Relaxed crystal structures

NaCr2O4 (Pnma), relaxed in r2SCAN:
{"group": "Pnma", "cell": {"a": 8.945, "b": 2.917, "c": 10.409}, "sites": [["Na", "4c", 0.7574, 0.25, 0.6538], ["Cr", "4c", 0.4186, 0.25, 0.1045], ["Cr", "4c", 0.437, 0.25, 0.6132], ["O", "4c", 0.2049, 0.25, 0.1489], ["O", "4c", 0.1122, 0.25, 0.4817], ["O", "4c", 0.5233, 0.25, 0.7843], ["O", "4c", 0.4248, 0.25, 0.4283]]}

NaMn2O4 (Pnma), relaxed in r2SCAN:
{"group": "Pnma", "cell": {"a": 8.853, "b": 2.832, "c": 11.197}, "sites": [["Na", "4c", 0.7517, 0.25, 0.6645], ["Mn", "4c", 0.419, 0.25, 0.0954], ["Mn", "4c", 0.4286, 0.25, 0.6099], ["O", "4c", 0.2141, 0.25, 0.1481], ["O", "4c", 0.1159, 0.25, 0.4802], ["O", "4c", 0.5259, 0.25, 0.8056], ["O", "4c", 0.4323, 0.25, 0.4133]]}

Na3Mn2OsO6 (Fddd), relaxed in r2SCAN:
{"group": "Fddd", "origin": 2, "cell": {"a": 6.376, "b": 8.892, "c": 18.712}, "sites": [["Os", "8a", 0.125, 0.125, 0.125], ["Mn", "16g", 0.125, 0.125, 0.295], ["Na", "16g", 0.125, 0.125, 0.4639], ["Na", "8b", 0.125, 0.125, 0.625], ["O", "16f", 0.125, 0.3506, 0.125], ["O", "32h", 0.3399, 0.1145, 0.2031]]}

NaFe2OsO6 (R3), relaxed in r2SCAN:
{"group": "R3", "cell": {"a": 5.178, "c": 13.687}, "sites": [["Na", "3a", 0, 0, 0.36], ["Os", "3a", 0, 0, 0.6423], ["Fe", "3a", 0, 0, 0.1358], ["Fe", "3a", 0, 0, 0.8518], ["O", "9b", 0.314, 0.9746, 0.2341], ["O", "9b", 0.6937, 0.9445, 0.7376]]}

Cr2OsO6 (P42/mnm), relaxed in r2SCAN:
{"group": "P4_2/mnm", "cell": {"a": 4.514, "c": 8.897}, "sites": [["Os", "2a", 0, 0, 0], ["Cr", "4e", 0, 0, 0.3339], ["O", "4f", 0.3026, 0.3026, 0], ["O", "8j", 0.3024, 0.3024, 0.3363]]}

NaCr2O4 (P-3), relaxed in r2SCAN:
{"group": "P-3", "cell": {"a": 8.998, "c": 2.937}, "sites": [["Na", "1a", 0, 0, 0], ["Na", "2d", "1/3", "2/3", 0.2499], ["Cr", "6g", 0.0064, 0.3554, 0.2509], ["O", "6g", 0.1126, 0.8028, 0.249], ["O", "6g", 0.1179, 0.5194, 0.7502]]}

Na2FeOsO6 (P21/c), relaxed in r2SCAN:
{"group": "P2_1/n", "cell": {"a": 5.309, "b": 5.373, "c": 7.564, "beta": 90.03}, "sites": [["Na", "4e", 0.9936, 0.0351, 0.2496], ["Fe", "2c", 0, 0.5, 0], ["Os", "2b", 0.5, 0, 0], ["O", "4e", 0.07, 0.4862, 0.258], ["O", "4e", 0.6986, 0.2831, 0.0361], ["O", "4e", 0.7834, 0.7987, 0.0354]]}

FeOsO4 (P2/c), relaxed in r2SCAN:
{"group": "P2/c", "cell": {"a": 4.488, "b": 5.578, "c": 4.995, "beta": 88.62}, "sites": [["Fe", "2f", 0.5, 0.6536, 0.25], ["Os", "2e", 0, 0.1573, 0.25], ["O", "4g", 0.231, 0.1145, 0.5756], ["O", "4g", 0.263, 0.3797, 0.0878]]}

Fe2OsO6 (P-31m), relaxed in r2SCAN:
{"group": "P-31m", "cell": {"a": 4.922, "c": 4.324}, "sites": [["Os", "1a", 0, 0, 0], ["Fe", "2d", "1/3", "2/3", 0.5], ["O", "6k", 0.3191, 0, 0.2505]]}

Na5Fe2OsO8 (P-1), relaxed in r2SCAN:
{"group": "P-1", "cell": {"a": 6.146, "b": 6.199, "c": 5.572, "alpha": 90.08, "beta": 73.49, "gamma": 119.75}, "sites": [["Os", "1a", 0, 0, 0], ["Fe", "1c", 0, 0.5, 0], ["Fe", "1e", 0.5, 0.5, 0], ["Na", "1d", 0.5, 0, 0], ["Na", "2i", -0.0095, 0.249, 0.5114], ["Na", "2i", 0.5066, 0.2495, 0.4955], ["O", "2i", 0.2405, 0.1392, 0.2035], ["O", "2i", 0.7907, 0.1356, 0.2078], ["O", "2i", 0.2485, 0.5984, 0.1964], ["O", "2i", 0.7706, 0.6486, 0.2097]]}

MnOs2O6 (P321), relaxed in r2SCAN:
{"group": "P321", "cell": {"a": 8.662, "c": 4.492}, "sites": [["Mn", "3e", 0.6414, 0, 0], ["Os", "1a", 0, 0, 0], ["Os", "2d", "1/3", "2/3", 0.5052], ["Os", "3f", 0.312, 0, 0.5], ["O", "6g", 0.1071, 0.8919, 0.7615], ["O", "6g", 0.4643, 0.5785, 0.7402], ["O", "6g", 0.2171, 0.7742, 0.2726]]}

NiOs2O6 (P-31c), relaxed in r2SCAN:
{"group": "P-31c", "cell": {"a": 4.924, "c": 8.707}, "sites": [["Os", "2b", 0, 0, 0], ["Ni", "2c", "1/3", "2/3", 0.25], ["Os", "2d", "2/3", "1/3", 0.25], ["O", "12i", 0.3346, 0.0111, 0.1245]]}
